Relaxed structures from a DFT study of interstitial Cu at the I2 stacking fault on (0001) in ZnO (P63mc)

They can include metastable forms and reference structures, such as a clean host or a free molecule. Learned potentials proposed many of the starting structures, and made any amorphous part.

A guest at one site (CuO120Zn120, charge +1), relaxed in r2SCAN:
241
Lattice="9.7068 -5.6042 0 0 11.2085 0 -1.6178 -0.934 26.0828" pbc="T T T"
Cu 1.619 0.932 1.366
O 4.846 -2.808 1.944
O 8.048 -2.781 1.94
O 6.47 0.006 1.944
O 4.896 2.824 1.94
O 8.098 2.796 1.944
O -0.007 5.596 1.944
O 3.243 5.596 1.944
O 6.473 5.61 1.944
O 1.618 8.355 1.94
O -0.036 -0.024 1.953
O 3.273 -0.024 1.952
O 1.618 2.842 1.953
Zn 6.448 -3.742 2.594
Zn 4.896 -0.961 2.601
Zn 8.081 -0.915 2.594
Zn 6.495 1.862 2.594
Zn 8.047 4.643 2.601
Zn 1.618 4.716 2.601
Zn 4.863 4.689 2.594
Zn -0.014 7.451 2.594
Zn 3.25 7.451 2.594
Zn 1.618 -1.092 2.699
Zn -0.135 1.943 2.699
Zn 3.371 1.943 2.699
O 6.471 -3.737 4.564
O 1.618 -0.948 4.614
O 4.855 -0.937 4.565
O 8.088 -0.937 4.564
O -0.009 1.871 4.614
O 3.246 1.871 4.614
O 6.472 1.867 4.564
O 1.618 4.669 4.565
O 4.856 4.667 4.564
O 8.089 4.667 4.565
O 0.002 7.468 4.564
O 3.235 7.468 4.564
Zn 4.851 -2.807 5.216
Zn 8.061 -2.788 5.246
Zn -0.012 -0.01 5.234
Zn 3.249 -0.01 5.234
Zn 6.472 0.001 5.216
Zn 1.618 2.814 5.234
Zn 4.882 2.816 5.246
Zn 8.093 2.797 5.216
Zn -0.003 5.6 5.216
Zn 3.24 5.6 5.216
Zn 6.471 5.605 5.216
Zn 1.618 8.371 5.246
O 4.853 -2.805 7.18
O 8.085 -2.802 7.2
O -0.001 -0.003 7.193
O 3.238 -0.003 7.193
O 6.472 -0.002 7.18
O 1.618 2.801 7.193
O 4.858 2.802 7.2
O 8.09 2.799 7.18
O 0 5.601 7.18
O 3.237 5.601 7.18
O 6.472 5.602 7.18
O 1.618 8.399 7.2
Zn 6.466 -3.741 7.834
Zn 1.618 -0.938 7.833
Zn 4.858 -0.939 7.831
Zn 8.089 -0.931 7.834
Zn 0 1.866 7.833
Zn 3.237 1.866 7.833
Zn 6.477 1.863 7.834
Zn 1.618 4.672 7.831
Zn 4.854 4.673 7.834
Zn 8.086 4.665 7.831
Zn -0.004 7.466 7.834
Zn 3.241 7.466 7.834
O 6.47 -3.739 9.798
O 1.619 -0.937 9.798
O 4.855 -0.937 9.796
O 8.09 -0.935 9.798
O 0 1.866 9.798
O 3.237 1.866 9.798
O 6.473 1.865 9.798
O 1.619 4.669 9.796
O 4.854 4.669 9.798
O 8.089 4.667 9.796
O -0.001 7.469 9.798
O 3.237 7.469 9.798
Zn 4.854 -2.804 10.438
Zn 8.089 -2.804 10.435
Zn 0 -0.003 10.435
Zn 3.237 -0.003 10.435
Zn 6.472 -0.003 10.438
Zn 1.619 2.8 10.435
Zn 4.855 2.8 10.434
Zn 8.09 2.8 10.438
Zn 0.001 5.601 10.438
Zn 3.236 5.601 10.438
Zn 6.472 5.602 10.438
Zn 1.618 8.403 10.435
O 4.853 -2.804 12.411
O 8.089 -2.805 12.409
O 0 -0.003 12.409
O 3.236 -0.002 12.409
O 6.472 -0.003 12.411
O 1.619 2.799 12.409
O 4.855 2.8 12.409
O 8.09 2.799 12.411
O 0 5.601 12.411
O 3.236 5.601 12.41
O 6.472 5.602 12.411
O 1.618 8.403 12.409
Zn 8.09 -4.673 13.043
Zn 3.235 -1.87 13.042
Zn 6.472 -1.871 13.043
Zn 1.618 0.931 13.042
Zn 4.853 0.932 13.042
Zn 8.09 0.931 13.043
Zn 0 3.732 13.042
Zn 3.236 3.733 13.042
Zn 6.472 3.734 13.043
Zn 1.618 6.536 13.043
Zn 4.854 6.536 13.043
Zn 0.001 9.338 13.043
O 8.091 -4.674 15.022
O 3.234 -1.87 15.021
O 6.472 -1.871 15.021
O 1.617 0.931 15.021
O 4.853 0.932 15.02
O 8.09 0.931 15.021
O 0 3.731 15.021
O 3.236 3.733 15.02
O 6.473 3.734 15.021
O 1.618 6.536 15.021
O 4.854 6.536 15.021
O 0 9.339 15.022
Zn 6.473 -3.74 15.645
Zn 1.618 -0.936 15.649
Zn 4.853 -0.937 15.644
Zn 8.09 -0.937 15.644
Zn 0.001 1.864 15.649
Zn 3.235 1.864 15.645
Zn 6.471 1.866 15.644
Zn 1.618 4.667 15.644
Zn 4.854 4.667 15.644
Zn 8.09 4.668 15.649
Zn 0 7.471 15.645
Zn 3.236 7.47 15.644
O 6.474 -3.741 17.623
O 1.617 -0.936 17.628
O 4.853 -0.938 17.621
O 8.09 -0.937 17.622
O 0 1.864 17.628
O 3.233 1.864 17.622
O 6.471 1.866 17.622
O 1.617 4.667 17.621
O 4.854 4.666 17.622
O 8.09 4.668 17.628
O 0 7.473 17.623
O 3.236 7.471 17.622
Zn 8.09 -4.673 18.248
Zn 3.236 -1.871 18.242
Zn 6.472 -1.872 18.236
Zn 1.618 0.931 18.248
Zn 4.853 0.931 18.236
Zn 8.089 0.932 18.236
Zn 0 3.733 18.242
Zn 3.235 3.733 18.236
Zn 6.471 3.733 18.242
Zn 1.618 6.536 18.236
Zn 4.854 6.535 18.236
Zn 0 9.338 18.248
O 8.09 -4.673 20.232
O 3.236 -1.871 20.225
O 6.472 -1.872 20.217
O 1.617 0.931 20.232
O 4.852 0.931 20.217
O 8.09 0.932 20.217
O 0 3.734 20.225
O 3.235 3.732 20.217
O 6.471 3.733 20.225
O 1.617 6.537 20.217
O 4.855 6.536 20.217
O 0 9.339 20.232
Zn 6.468 -3.737 20.834
Zn 1.621 -0.938 20.84
Zn 4.858 -0.935 20.829
Zn 8.086 -0.934 20.829
Zn 0 1.868 20.84
Zn 3.239 1.867 20.834
Zn 6.471 1.861 20.829
Zn 1.621 4.67 20.829
Zn 4.85 4.669 20.829
Zn 8.087 4.666 20.84
Zn 0 7.465 20.834
Zn 3.237 7.465 20.829
O 6.467 -3.737 22.82
O 1.625 -0.941 22.833
O 4.863 -0.935 22.812
O 8.083 -0.93 22.812
O 0 1.873 22.834
O 3.24 1.868 22.82
O 6.469 1.857 22.812
O 1.624 4.674 22.812
O 4.845 4.669 22.812
O 8.083 4.664 22.833
O 0 7.465 22.82
O 3.239 7.461 22.812
Zn 8.082 -4.669 23.416
Zn 3.257 -1.883 23.405
Zn 6.475 -1.869 23.435
Zn 1.625 0.935 23.416
Zn 4.854 0.928 23.435
Zn 8.086 0.933 23.435
Zn 3.233 3.735 23.435
Zn 6.45 3.721 23.405
Zn 0 3.758 23.405
Zn 1.621 6.537 23.435
Zn 4.854 6.532 23.435
Zn 0 9.33 23.416
O 8.087 -4.671 25.417
O 3.283 -1.898 25.398
O 6.484 -1.873 25.421
O 1.621 0.933 25.417
O 4.846 0.922 25.421
O 8.085 0.943 25.42
O 3.224 3.731 25.421
O 6.425 3.706 25.398
O 0 3.788 25.398
O 1.623 6.547 25.421
O 4.862 6.526 25.42
O 0 9.335 25.417
Zn 1.691 -0.979 25.94
Zn 0 1.95 25.94
Zn 8.017 4.625 25.94
Zn 6.465 -3.735 26.04
Zn 4.875 -0.938 26.047
Zn 8.08 -0.918 26.047
Zn 6.46 1.848 26.047
Zn 3.242 1.869 26.04
Zn 1.628 4.687 26.047
Zn 4.833 4.666 26.047
Zn 0 7.462 26.04
Zn 3.248 7.452 26.047

A guest at one site (CuO120Zn120, charge +1), relaxed in r2SCAN:
241
Lattice="9.7068 -5.6042 0 0 11.2085 0 -1.6178 -0.934 26.0828" pbc="T T T"
O 4.853 -2.8 1.956
O 8.089 -2.802 1.965
O 0.001 0.001 1.971
O 3.235 0.001 1.971
O 6.47 0 1.956
O 1.618 2.802 1.971
O 4.854 2.803 1.964
O 8.09 2.804 1.956
O 0.001 5.603 1.956
O 3.235 5.603 1.956
O 6.473 5.604 1.956
O 1.618 8.406 1.965
Zn 6.467 -3.737 2.567
Zn 1.618 -0.936 2.578
Zn 4.857 -0.936 2.573
Zn 8.088 -0.929 2.567
Zn -0.002 1.87 2.578
Zn 3.238 1.87 2.578
Zn 6.475 1.867 2.567
Zn 1.618 4.675 2.573
Zn 4.854 4.675 2.567
Zn 8.086 4.668 2.573
Zn -0.003 7.47 2.567
Zn 3.239 7.47 2.567
O 6.462 -3.738 4.552
O 1.618 -0.941 4.572
O 4.857 -0.936 4.559
O 8.086 -0.925 4.552
O -0.006 1.872 4.572
O 3.242 1.872 4.572
O 6.48 1.866 4.552
O 1.618 4.675 4.559
O 4.856 4.679 4.552
O 8.085 4.668 4.559
O -0.006 7.466 4.552
O 3.242 7.466 4.552
Zn 8.068 -2.79 5.143
Zn 4.874 2.815 5.143
Zn 1.618 8.383 5.143
Zn 4.85 -2.803 5.174
Zn -0.007 -0.004 5.155
Zn 3.242 -0.003 5.156
Zn 6.471 0.004 5.174
Zn 1.618 2.81 5.156
Zn 8.092 2.801 5.174
Zn -0.003 5.603 5.174
Zn 3.239 5.603 5.174
Zn 6.471 5.608 5.174
O 8.043 -2.775 7.136
O 4.9 2.829 7.136
O 1.618 8.353 7.136
O 4.842 -2.8 7.16
O -0.002 -0.001 7.157
O 3.238 -0.001 7.157
O 6.464 0.01 7.16
O 1.618 2.805 7.157
O 8.101 2.805 7.16
O -0.004 5.593 7.16
O 3.24 5.593 7.16
O 6.479 5.614 7.16
Zn 1.618 -1.017 7.681
Zn -0.072 1.91 7.681
Zn 3.308 1.91 7.681
Zn 6.451 -3.734 7.785
Zn 4.86 -0.937 7.779
Zn 8.078 -0.917 7.785
Zn 6.492 1.87 7.785
Zn 1.618 4.678 7.779
Zn 4.865 4.687 7.785
Zn 8.083 4.667 7.778
Zn -0.008 7.454 7.785
Zn 3.244 7.454 7.785
Cu 1.618 0.934 9.204
O 6.473 -3.743 9.765
O 1.618 -0.979 9.772
O 4.897 -0.959 9.763
O 8.096 -0.931 9.765
O -0.039 1.891 9.772
O 3.275 1.891 9.773
O 6.47 1.861 9.765
O 8.046 4.646 9.763
O 1.618 4.72 9.763
O 4.846 4.673 9.765
O -0.006 7.478 9.765
O 3.242 7.478 9.765
Zn 4.861 -2.826 10.416
Zn 8.046 -2.777 10.427
Zn 6.496 0.006 10.416
Zn 4.896 2.827 10.427
Zn 8.081 2.779 10.416
Zn -0.017 5.623 10.416
Zn 3.253 5.623 10.416
Zn 6.447 5.61 10.416
Zn 1.618 8.357 10.427
Zn -0.138 -0.079 10.523
Zn 3.374 -0.079 10.523
Zn 1.618 2.962 10.523
O 4.851 -2.802 12.39
O 8.085 -2.8 12.396
O -0.008 -0.004 12.44
O 3.244 -0.004 12.441
O 6.47 0.002 12.39
O 1.618 2.812 12.441
O 4.857 2.805 12.396
O 8.091 2.802 12.39
O -0.001 5.602 12.39
O 3.237 5.602 12.39
O 6.472 5.607 12.39
O 1.618 8.402 12.396
Zn 6.463 -1.863 13.045
Zn 8.089 0.934 13.044
Zn 6.48 3.741 13.045
Zn 1.618 6.529 13.045
Zn 4.853 6.538 13.044
Zn 8.068 -4.657 13.067
Zn 3.235 -1.893 13.067
Zn 1.618 0.934 13.06
Zn 4.875 0.948 13.068
Zn -0.022 3.748 13.067
Zn 3.258 3.748 13.068
Zn 0.001 9.316 13.067
O 8.086 -4.667 15.028
O 3.234 -1.872 15.028
O 6.468 -1.866 15.013
O 1.618 0.934 15.025
O 4.856 0.937 15.029
O 8.089 0.934 15.013
O -0.004 3.737 15.028
O 3.24 3.737 15.029
O 6.474 3.738 15.013
O 1.618 6.535 15.013
O 4.853 6.538 15.013
O 0.001 9.336 15.028
Zn 6.465 -3.731 15.666
Zn 1.618 -0.934 15.67
Zn 4.853 -0.934 15.666
Zn 8.082 -0.931 15.666
Zn 0 1.868 15.67
Zn 3.236 1.868 15.67
Zn 6.477 1.873 15.666
Zn 1.618 4.67 15.666
Zn 4.86 4.673 15.666
Zn 8.09 4.671 15.666
Zn 0.001 7.465 15.666
Zn 3.234 7.465 15.666
O 6.469 -3.735 17.631
O 1.618 -0.934 17.634
O 4.853 -0.934 17.631
O 8.087 -0.933 17.631
O 0 1.868 17.634
O 3.235 1.868 17.634
O 6.473 1.87 17.631
O 1.618 4.67 17.631
O 4.855 4.671 17.631
O 8.089 4.67 17.631
O 0 7.471 17.631
O 3.235 7.471 17.631
Zn 8.088 -4.67 18.268
Zn 3.236 -1.869 18.269
Zn 6.47 -1.868 18.271
Zn 1.617 0.934 18.271
Zn 4.855 0.935 18.269
Zn 8.089 0.934 18.271
Zn -0.001 3.737 18.269
Zn 3.236 3.737 18.269
Zn 6.472 3.737 18.271
Zn 1.618 6.538 18.271
Zn 4.853 6.539 18.271
Zn -0.001 9.339 18.268
O 8.089 -4.67 20.238
O 3.235 -1.868 20.238
O 6.471 -1.868 20.239
O 1.618 0.934 20.24
O 4.854 0.935 20.238
O 8.089 0.934 20.239
O 0 3.736 20.238
O 3.236 3.737 20.238
O 6.472 3.737 20.24
O 1.618 6.539 20.239
O 4.854 6.539 20.239
O 0 9.341 20.238
Zn 6.472 -3.736 20.87
Zn 1.617 -0.934 20.87
Zn 4.853 -0.933 20.869
Zn 8.089 -0.934 20.87
Zn 0 1.868 20.87
Zn 3.236 1.868 20.869
Zn 6.471 1.869 20.87
Zn 1.618 4.67 20.869
Zn 4.854 4.67 20.87
Zn 8.09 4.671 20.87
Zn 0 7.473 20.87
Zn 3.236 7.473 20.87
O 6.473 -3.737 22.843
O 1.617 -0.933 22.843
O 4.853 -0.934 22.843
O 8.089 -0.934 22.843
O 0 1.867 22.843
O 3.234 1.868 22.842
O 6.471 1.869 22.843
O 1.617 4.67 22.843
O 4.854 4.67 22.843
O 8.09 4.671 22.844
O 0 7.474 22.843
O 3.236 7.473 22.843
Zn 8.09 -4.67 23.471
Zn 3.234 -1.867 23.466
Zn 6.471 -1.868 23.465
Zn 1.617 0.934 23.47
Zn 4.853 0.935 23.465
Zn 8.089 0.935 23.466
Zn 0 3.735 23.466
Zn 3.235 3.736 23.465
Zn 6.472 3.737 23.466
Zn 1.617 6.539 23.465
Zn 4.854 6.539 23.466
Zn 0 9.341 23.471
O 8.09 -4.67 25.449
O 3.233 -1.866 25.444
O 6.471 -1.869 25.443
O 1.617 0.934 25.449
O 4.853 0.935 25.443
O 8.09 0.934 25.443
O 0 3.733 25.444
O 3.236 3.735 25.443
O 6.474 3.738 25.444
O 1.617 6.539 25.443
O 4.854 6.54 25.443
O 0 9.342 25.449
Zn 3.235 -3.735 26.057
Zn 6.471 -3.736 26.064
Zn -1.617 -0.933 26.069
Zn 1.617 -0.933 26.069
Zn 4.853 -0.934 26.057
Zn 8.089 -0.935 26.057
Zn 0 1.868 26.069
Zn 3.236 1.868 26.064
Zn 6.472 1.869 26.057
Zn 1.617 4.67 26.057
Zn 4.854 4.671 26.057
Zn 0 7.473 26.064

A guest at one site (CuO120Zn120, charge +1), relaxed in r2SCAN:
241
Lattice="9.7068 -5.6042 0 0 11.2085 0 -1.6178 -0.934 26.0828" pbc="T T T"
Zn 4.853 -2.801 0.009
Zn 8.088 -2.801 0.006
Zn -0.001 0 0.006
Zn 3.236 0 0.007
Zn 6.471 0 0.009
Zn 1.618 2.803 0.007
Zn 4.854 2.803 0.006
Zn 8.089 2.803 0.009
Zn 0 5.604 0.009
Zn 3.235 5.604 0.009
Zn 6.472 5.605 0.009
Zn 1.618 8.406 0.006
O 4.853 -2.802 1.977
O 8.089 -2.801 1.975
O 0 0 1.975
O 3.236 0 1.976
O 6.471 0 1.977
O 1.618 2.803 1.976
O 4.854 2.803 1.975
O 8.089 2.803 1.977
O 0 5.605 1.977
O 3.236 5.605 1.977
O 6.471 5.605 1.977
O 1.618 8.406 1.975
Zn 6.471 -3.735 2.608
Zn 1.618 -0.934 2.605
Zn 4.853 -0.933 2.608
Zn 8.089 -0.934 2.607
Zn 0 1.869 2.605
Zn 3.236 1.869 2.606
Zn 6.471 1.869 2.607
Zn 1.618 4.67 2.608
Zn 4.853 4.67 2.607
Zn 8.089 4.671 2.608
Zn 0 7.473 2.608
Zn 3.235 7.473 2.607
O 6.472 -3.736 4.581
O 1.618 -0.933 4.579
O 4.854 -0.934 4.58
O 8.089 -0.933 4.58
O 0 1.869 4.579
O 3.236 1.869 4.579
O 6.471 1.869 4.58
O 1.618 4.671 4.58
O 4.853 4.67 4.58
O 8.089 4.671 4.58
O 0 7.473 4.581
O 3.236 7.473 4.58
Zn 4.854 -2.802 5.205
Zn 8.09 -2.801 5.203
Zn 0.001 0.001 5.203
Zn 3.236 0 5.203
Zn 6.472 0.001 5.204
Zn 1.618 2.803 5.203
Zn 4.853 2.803 5.204
Zn 8.089 2.803 5.204
Zn 0 5.605 5.205
Zn 3.236 5.605 5.204
Zn 6.471 5.604 5.204
Zn 1.619 8.407 5.203
O 4.854 -2.802 7.182
O 8.09 -2.8 7.18
O 0 0.001 7.181
O 3.236 -0.001 7.18
O 6.471 0.001 7.181
O 1.617 2.804 7.18
O 4.853 2.802 7.182
O 8.088 2.803 7.181
O 0 5.605 7.182
O 3.236 5.605 7.181
O 6.471 5.604 7.181
O 1.619 8.407 7.18
Zn 6.473 -3.736 7.796
Zn 1.618 -0.934 7.798
Zn 4.854 -0.934 7.799
Zn 8.089 -0.933 7.799
Zn 0 1.869 7.798
Zn 3.234 1.868 7.795
Zn 6.471 1.868 7.799
Zn 1.618 4.671 7.799
Zn 4.853 4.671 7.799
Zn 8.089 4.671 7.798
Zn 0 7.474 7.796
Zn 3.236 7.472 7.799
O 6.476 -3.738 9.777
O 1.618 -0.934 9.779
O 4.855 -0.935 9.781
O 8.089 -0.931 9.781
O 0 1.869 9.779
O 3.231 1.866 9.777
O 6.469 1.868 9.781
O 1.618 4.673 9.781
O 4.852 4.669 9.781
O 8.089 4.671 9.779
O 0 7.479 9.777
O 3.238 7.472 9.781
Zn 4.86 -2.805 10.388
Zn 8.09 -2.8 10.391
Zn 0 0.001 10.389
Zn 3.237 -0.001 10.391
Zn 6.471 0.001 10.399
Zn 1.617 2.804 10.391
Zn 4.847 2.799 10.388
Zn 8.087 2.802 10.391
Zn 0 5.612 10.388
Zn 3.236 5.605 10.399
Zn 6.47 5.603 10.391
Zn 1.62 8.407 10.391
O 4.871 -2.812 12.378
O 8.095 -2.799 12.384
O 0 0.001 12.384
O 3.235 -0.006 12.384
O 6.471 0 12.39
O 1.612 2.805 12.384
O 4.835 2.792 12.378
O 8.084 2.806 12.384
O 0 5.625 12.378
O 3.236 5.605 12.39
O 6.472 5.599 12.384
O 1.623 8.41 12.384
Zn 8.086 -4.668 12.98
Zn 3.257 -1.88 12.972
Zn 6.477 -1.867 13.004
Zn 1.621 0.936 12.98
Zn 4.851 0.929 13.004
Zn 8.085 0.939 13.004
Zn 3.229 3.737 13.004
Zn 6.45 3.724 12.972
Zn 0 3.761 12.972
Zn 1.621 6.544 13.004
Zn 4.856 6.533 13.004
Zn 0 9.337 12.98
O 8.088 -4.669 14.988
O 3.282 -1.894 14.971
O 6.484 -1.87 14.995
O 1.619 0.935 14.988
O 4.845 0.925 14.995
O 8.085 0.947 14.995
O 3.223 3.734 14.995
O 6.425 3.71 14.971
O 0 3.79 14.971
O 4.862 6.529 14.995
O 1.622 6.551 14.995
O 0 9.34 14.988
Zn 1.691 -0.976 15.517
Zn 0 1.953 15.517
Zn 8.015 4.628 15.517
Zn 6.467 -3.733 15.614
Zn 4.875 -0.935 15.621
Zn 8.08 -0.914 15.621
Zn 3.24 1.871 15.614
Zn 6.459 1.851 15.621
Zn 1.627 4.69 15.621
Zn 4.832 4.669 15.621
Zn 0 7.467 15.614
Zn 3.248 7.455 15.621
Cu 0 0.001 17.026
O 6.43 -3.712 17.597
O 1.655 -0.955 17.61
O 4.852 -0.925 17.601
O 8.082 -0.939 17.601
O 0 1.911 17.61
O 3.277 1.892 17.597
O 6.479 1.865 17.601
O 8.052 4.649 17.61
O 1.624 4.665 17.601
O 4.855 4.679 17.601
O 0 7.425 17.597
O 3.227 7.47 17.601
Zn 3.278 -1.892 18.258
Zn 6.462 -1.846 18.251
Zn 4.877 0.931 18.251
Zn 8.074 0.916 18.251
Zn 6.428 3.712 18.258
Zn 0 3.786 18.258
Zn 3.244 3.758 18.251
Zn 1.632 6.52 18.251
Zn 4.83 6.535 18.251
Zn 7.953 -4.592 18.356
Zn 1.753 1.013 18.356
Zn 0 9.184 18.356
O 3.237 -1.868 20.222
O 6.47 -1.868 20.221
O 4.854 0.936 20.221
O 8.09 0.933 20.221
O 0 3.738 20.222
O 3.237 3.736 20.221
O 6.47 3.736 20.222
O 1.617 6.537 20.221
O 4.853 6.54 20.221
O 8.08 -4.664 20.271
O 1.628 0.94 20.271
O 0 9.33 20.271
Zn 6.443 -3.719 20.902
Zn 1.631 -0.941 20.891
Zn 4.854 -0.93 20.872
Zn 8.086 -0.935 20.872
Zn 0 1.883 20.891
Zn 3.264 1.885 20.902
Zn 6.474 1.866 20.872
Zn 1.622 4.669 20.872
Zn 4.853 4.675 20.872
Zn 8.076 4.663 20.891
Zn 0 7.44 20.902
Zn 3.233 7.47 20.872
O 1.619 -0.934 22.849
O 4.853 -0.933 22.837
O 8.088 -0.934 22.837
O 0 1.87 22.849
O 6.472 1.868 22.837
O 1.618 4.67 22.837
O 4.853 4.671 22.837
O 8.088 4.67 22.849
O 3.235 7.472 22.837
O 6.467 -3.733 22.856
O 3.24 1.871 22.856
O 0 7.468 22.856
Zn 8.088 -4.669 23.49
Zn 3.24 -1.87 23.487
Zn 6.471 -1.862 23.49
Zn 1.619 0.935 23.49
Zn 4.859 0.932 23.49
Zn 8.084 0.931 23.49
Zn 0 3.741 23.487
Zn 3.236 3.742 23.49
Zn 6.467 3.734 23.487
Zn 1.623 6.536 23.49
Zn 4.848 6.536 23.49
Zn 0 9.34 23.49
O 8.089 -4.669 25.454
O 3.237 -1.868 25.452
O 6.471 -1.866 25.453
O 1.618 0.935 25.454
O 4.855 0.934 25.453
O 8.088 0.934 25.453
O 0 3.738 25.452
O 3.236 3.738 25.453
O 6.47 3.736 25.452
O 1.619 6.538 25.453
O 4.852 6.538 25.453
O 0 9.34 25.454
